Relaxed surfaces of NaCs2P3S3O6 (P213)

Miller indices refer to the conventional cell with roughly a = 10.7 Å. A slab's termination, or an adsorbate's site, needn't be the most stable one. Unless it was free, the lattice is the bulk crystal's, which may come from another functional.

A (110) slab (16 Cs, 8 Na, 48 O, 24 P and 24 S atoms), relaxed in r2SCAN with the first 56 atoms held:
120
Lattice="10.8303 0 0 0 15.3163 0 0 0 31.8693" pbc="T T F"
P 0.968 0.557 12.594
O 0.313 14.377 12.569
O 6.75 4.881 12.933
O 10.468 1.416 13.047
O 6.61 10.535 13.032
O 9.495 12.574 12.969
O 10.517 6.207 13.081
O 1.69 7.624 13.543
Cs 5.113 7.658 13.593
Cs 2.99 11.487 13.621
P 10.215 13.64 13.713
S 2.399 0.73 13.9
O 8.148 1.789 13.921
Cs 2.425 4.228 14.02
Na 8.778 10.56 14.02
O 9.141 14.839 13.986
Cs 5.717 14.889 14.02
P 9.428 1.119 14.27
P 9.862 6.232 14.577
S 8.431 7.538 14.75
Na 7.467 3.829 14.947
O 9.635 4.817 14.973
P 1.403 7.908 15.139
S 0.431 13.195 15.292
O 0.362 6.685 15.436
S 0.601 9.659 15.412
S 4.814 2.438 15.848
O 2.682 7.559 15.809
S 10.23 1.392 16.021
O 8.098 11.586 16.06
O 5.777 12.461 16.433
S 6.016 9.486 16.458
S 5.846 5.95 16.578
P 6.818 11.237 16.73
Na 2.052 0 16.922
O 4.22 14.328 16.897
S 3.016 11.607 17.12
P 4.447 12.914 17.292
P 4.013 2.71 17.599
Cs 0.302 4.256 17.849
Na 3.363 8.585 17.849
Cs 7.841 14.917 17.849
O 2.733 2.04 17.948
O 3.725 4.306 17.883
S 7.814 3.1 17.969
P 4.8 5.505 18.156
Cs 8.405 7.658 18.248
O 7.105 11.522 18.327
Cs 10.528 11.487 18.276
O 5.053 2.413 18.822
O 1.195 8.611 18.837
O 5.102 12.938 18.788
O 4.08 6.571 18.901
O 1.335 14.265 18.936
P 6.383 3.272 19.276
O 5.728 4.768 19.3
S 8.198 2.76 8.154
S 4.077 10.024 8.254
O 5.937 4.55 8.724
Cs 6.944 8.02 8.714
S 5.471 13.999 9.123
P 7.448 4.217 9.205
O 4.285 6.416 9.152
S 3.211 3.641 9.273
O 8.216 5.483 9.342
P 4.592 5.003 9.506
Na 2.541 7.718 9.713
P 3.859 10.428 10.137
S 7.848 11.029 10.307
Cs 0.359 11.894 10.44
O 3.646 12.018 10.414
Cs 10.759 4.043 10.481
Na 3.464 0.97 10.617
O 7.185 3.634 10.727
P 4.668 13.255 10.719
Cs 7.988 0.544 10.807
O 2.728 9.762 10.855
O 5.166 5.094 11.036
O 5.172 10.121 11.046
O 1.206 0.948 11.176
O 1.416 6.556 11.329
P 6.421 11.01 11.63
O 3.908 14.172 11.619
O 5.706 12.478 11.726
S 10.366 8.826 11.751
P 6.119 4.074 11.861
P 0.62 7.324 12.335
S 5.1 2.469 12.373
S 10.516 1.36 19.496
P 6.036 11.822 19.534
P 0.704 15.071 20.009
O 0.29 6.668 20.143
S 4.951 10.319 20.119
O 9.324 4.974 20.25
P 1.005 8.136 20.239
O 6.831 12.59 20.541
O 6.621 2.881 20.693
O 10.587 9.024 20.823
O 10.581 14.051 20.833
O 8.143 9.384 21.014
O 1.77 0.196 21.143
Cs 2.573 3.285 21.063
P 10.083 5.891 21.151
Na 8.879 2.859 21.252
Cs 5.774 7.251 21.429
Cs 5.344 15.103 21.389
O 9.061 7.127 21.455
S 2.433 8.116 21.562
P 9.275 8.718 21.732
Na 7.957 11.428 22.157
P 10.007 14.142 22.363
O 2.801 13.663 22.527
S 8.626 0.189 22.596
S 0.055 5.146 22.746
O 9.7 12.73 22.718
P 2.033 14.929 22.664
O 0.522 14.595 23.145
Cs 1.529 11.125 23.155
S 9.492 9.121 23.615
S 2.782 1.069 23.715

A (111) slab (16 Cs, 8 Na, 48 O, 24 P and 24 S atoms), relaxed in r2SCAN with the first 45 atoms held:
120
Lattice="15.3163 0 0 7.6582 13.2643 0 0 0 28.5947" pbc="T T F"
S 6.267 2.776 12.429
S 9.779 4.039 12.429
S 6.929 6.449 12.429
O 16.29 3.899 12.507
Cs 18.746 6.402 12.542
Cs 11.487 7.093 12.542
O 10.548 10.472 12.507
O 19.111 12.158 12.507
Cs 15.715 13.034 12.542
S 13.315 4.109 12.625
S 20.417 9.477 12.625
S 12.217 12.943 12.625
P 15.067 4.92 12.866
P 18.838 10.588 12.866
P 12.044 11.02 12.866
Cs 0 0 13.194
Cs 15.316 8.843 13.745
O 15.415 5.579 14.152
O 12.44 10.389 14.152
O 18.094 10.561 14.152
Cs 11.487 1.718 14.443
Cs 3.402 2.457 14.443
Cs 8.085 9.089 14.443
Na 7.658 4.421 14.696
S 6.387 0.873 15.414
S 11.367 5.095 15.414
S 5.221 7.297 15.414
O 14.364 2.616 15.765
O 21.185 11.131 15.765
O 10.4 12.781 15.765
O 8.71 2.673 15.927
O 5.618 4.385 15.927
O 8.646 6.206 15.927
Na 14.389 4.957 16.21
Na 19.145 9.983 16.21
Na 12.414 11.589 16.21
O 9.109 0.286 16.447
O 13.9 0.267 16.391
O 0.939 1.093 16.391
P 7.965 1.47 16.381
O 3.352 5.233 16.447
P 4.948 5.631 16.381
P 10.061 6.163 16.381
O 10.514 7.745 16.447
O 8.136 11.904 16.391
Cs 8.117 0.303 8.567
Cs 3.862 6.083 8.567
Cs 10.995 6.878 8.567
S 14.111 5.361 9.015
Na 15.316 8.843 8.98
S 18.935 9.54 9.015
S 12.903 11.628 9.015
O 5.86 2.266 9.527
O 10.424 3.942 9.527
O 6.691 7.056 9.527
O 16.442 7.064 9.695
O 13.212 8.757 9.695
O 16.294 10.708 9.695
O 8.137 3.06 10.126
O 6.24 4.688 10.126
O 8.598 5.517 10.126
P 15.653 5.863 10.106
P 12.567 10.041 10.106
P 17.729 10.624 10.106
O 16.77 4.685 10.187
O 10.989 9.662 10.187
O 18.19 12.181 10.187
Na 3.939 1.035 10.322
S 15.457 2.025 10.302
Na 12.451 2.894 10.322
Na 6.585 9.336 10.322
S 9.341 12.13 10.302
S 21.151 12.374 10.302
P 6.538 3.134 10.539
P 9.333 4.095 10.539
P 7.103 6.035 10.539
P 16.727 3.282 11.046
P 9.795 10.402 11.046
P 19.427 12.845 11.046
O 11.396 1.013 11.206
O 2.838 2.889 11.206
O 8.741 9.362 11.206
O 15.322 6.054 11.681
O 12.898 10.233 11.681
O 17.729 10.242 11.681
S 13.504 7.796 16.546
S 17.129 7.797 16.546
S 15.315 10.936 16.546
P 14.754 1.62 16.805
P 21.852 11.967 16.805
P 9.343 12.941 16.805
P 17.489 6.007 17.266
P 11.774 8.379 17.266
P 16.686 12.142 17.266
O 16.373 5.038 17.373
O 11.492 9.83 17.373
O 18.084 11.661 17.373
O 7.671 1.66 17.944
O 5.26 5.791 17.944
O 10.043 5.814 17.944
S 14.613 2.09 18.675
O 18.184 6.09 18.724
O 11.498 7.736 18.724
S 21.517 11.61 18.675
O 16.267 12.703 18.724
S 9.82 12.829 18.675
P 7.6 0.641 19.242
P 10.962 6.261 19.242
P 4.413 6.362 19.242
Cs 15.316 8.843 19.332
Cs 11.383 0.913 19.439
Cs 2.758 2.95 19.439
Cs 8.834 9.401 19.439
S 12.432 5.027 19.49
S 20.063 8.253 19.49
S 13.454 13.249 19.49
Cs 7.658 4.421 19.784
O 8.362 1.367 20.291
O 4.661 5.34 20.291
O 9.952 6.558 20.291

A (221) slab (24 Cs, 12 Na, 72 O, 36 P and 36 S atoms), relaxed in r2SCAN with the first 88 atoms held:
180
Lattice="15.3163 0 0 7.6582 22.9745 0 0 0 30.0733" pbc="T T F"
O 8.646 10.678 12.59
O 18.157 16.425 12.582
O 10.514 12.3 12.672
Cs 11.487 20.821 12.702
S 17.024 12.317 12.832
S 13.488 12.518 12.775
S 6.929 20.171 12.768
Cs 18.746 20.156 12.89
P 10.061 10.76 13.039
O 5.618 8.925 13.086
O 11.388 14.613 13.094
Na 14.389 9.553 13.203
P 4.948 10.248 13.184
O 10.436 1.621 13.307
P 11.737 13.183 13.299
O 4.782 1.456 13.354
O 14.364 7.179 13.412
O 3.352 9.883 13.356
S 9.779 17.852 13.424
Cs 15.316 22.832 13.384
S 6.387 5.406 13.549
O 16.29 17.738 13.538
O 8.71 7.278 13.552
S 13.315 17.972 13.594
P 15.067 18.818 13.605
S 6.267 16.636 13.768
Cs 0.427 0.285 13.988
P 17.469 10.805 13.972
O 2.742 4.197 14.255
P 7.965 6.244 14.316
O 16.255 5.884 14.429
O 16.403 9.878 14.433
O 13.527 2.609 14.705
O 9.109 5.123 14.702
O 13.9 5.089 14.654
P 14.759 6.494 14.67
O 5.245 10.822 14.684
O 10.037 10.879 14.668
Cs 8.057 13.774 14.695
O 15.415 19.802 14.663
S 19.875 13.709 14.8
O 11.453 12.921 14.9
Na 4.756 3.171 15.008
O 15.794 3.524 15.096
P 1.676 4.628 15.197
Cs 15.316 14.173 15.26
Na 11.487 1.626 15.445
O 18.206 11.299 15.359
S 20.537 21.799 15.41
P 14.197 3.7 15.46
Na 7.658 18.836 15.502
S 7.778 2.601 15.58
P 4.386 11.924 15.555
S 12.759 10.374 15.743
P 11.18 11.508 15.672
O 7.692 6.858 15.805
Cs 18.718 16.877 15.793
P 9.085 4.007 15.894
Cs 11.487 16.166 15.994
S 11.367 19.68 16.01
O 10.499 3.661 16.192
O 8.646 20.889 16.2
Cs 3.829 8.057 16.312
O 10.514 22.511 16.282
S 14.587 7.407 16.378
S 17.024 22.528 16.442
S 13.488 22.728 16.385
Cs 11.088 7.392 16.5
P 10.061 20.971 16.649
O 3.73 1.849 16.704
O 20.935 19.136 16.696
Na 14.389 19.764 16.813
P 20.265 20.459 16.794
P 4.079 0.419 16.909
O 10.436 11.832 16.917
S 2.121 5.088 17.034
Cs 7.658 10.069 16.994
O 4.782 11.667 16.964
O 14.364 17.39 17.022
O 18.668 20.094 16.966
O 8.631 4.974 17.148
S 5.657 5.208 17.204
P 7.408 6.055 17.215
S 6.387 15.617 17.159
O 8.71 17.489 17.162
S 13.925 3.872 17.378
Cs 15.743 10.496 17.598
P 17.469 21.016 17.582
Cs 13.872 1.898 7.688
S 5.333 0.307 8.013
S 19.373 22.297 8.781
O 8.931 0.424 8.922
Na 15.187 21.524 8.879
O 10.852 2.093 9.026
S 1.828 1.921 9.055
Cs 7.168 3.001 9.167
S 12.348 4.584 9.213
P 10.337 0.565 9.377
S 14.174 18.348 9.758
O 6.798 19.932 9.829
P 12.592 22.788 9.849
P 11.009 3.387 9.988
O 11.004 22.549 10.096
O 16.485 20.206 10.154
O 9.688 3.944 10.377
Na 21.971 22.04 10.369
P 2.154 0.629 10.461
O 13.336 21.648 10.452
O 10.443 16.822 10.734
P 15.693 19.074 10.702
O 5.206 1.062 10.884
O 8.631 18.576 10.861
O 10.228 0.688 11.011
P 7.149 19.177 11.047
O 8.697 22.796 11.031
O 6.262 17.825 11.076
O 16.799 17.933 11.125
O 5.806 15.343 11.154
O 11.679 2.701 11.325
S 4.496 3.752 11.416
O 8.13 16.225 11.54
Na 12.492 16.225 11.484
P 9.343 17.307 11.585
O 2.86 1.296 11.792
S 5.294 11.563 11.821
P 6.551 16.425 11.826
S 15.479 15.356 11.92
P 4.354 1.888 11.98
Na 19.233 14.465 11.956
P 11.242 1.344 12.088
Cs 3.259 6.681 12.248
Na 7.66 8.769 12.174
O 15.314 19.611 12.229
S 12.814 0.208 12.348
P 16.749 16.792 12.255
Cs 11.399 5.886 12.359
S 11.342 9.403 12.457
Cs 14.985 0.457 17.635
O 14.006 13.005 17.836
P 7.982 16.46 17.94
O 16.406 20.092 18.057
Na 4.876 13.623 18.172
O 7.78 7.047 18.258
O 10.055 21.101 18.298
O 20.583 21.091 18.287
O 18.293 15.048 18.384
O 9.046 15.299 18.355
O 16.239 16.478 18.401
P 14.652 16.881 18.386
O 3.935 0.13 18.512
Na 11.784 12.474 18.641
O 13.981 15.39 18.564
Cs 7.293 1.382 18.699
O 16.072 14.026 18.807
O 18.195 21.6 18.944
Cs 11.103 3.22 18.981
P 14.462 13.891 18.954
P 17.047 15.287 19.174
S 7.607 12.814 19.296
Cs 2.849 2.928 19.36
O 7.589 17.036 19.416
P 10.548 22.201 19.376
Cs 19.959 17.494 19.493
P 8.972 14.195 19.556
P 19.673 21.465 19.573
O 1.714 0.111 19.682
O 10.385 13.784 19.777
S 14.059 17.99 19.884
S 12.589 0.24 20.267
O 19.686 20.309 20.513
S 13.93 13.307 20.733
O 8.533 15.144 20.799
P 8.176 16.721 20.916
Cs 7.978 20.251 20.863
S 11.486 21.376 20.861
Cs 16.814 19.392 21.042
S 17.183 15.658 21.074
O 9.429 17.504 21.085
Cs 11.811 15.929 21.511
S 6.728 16.998 22.191
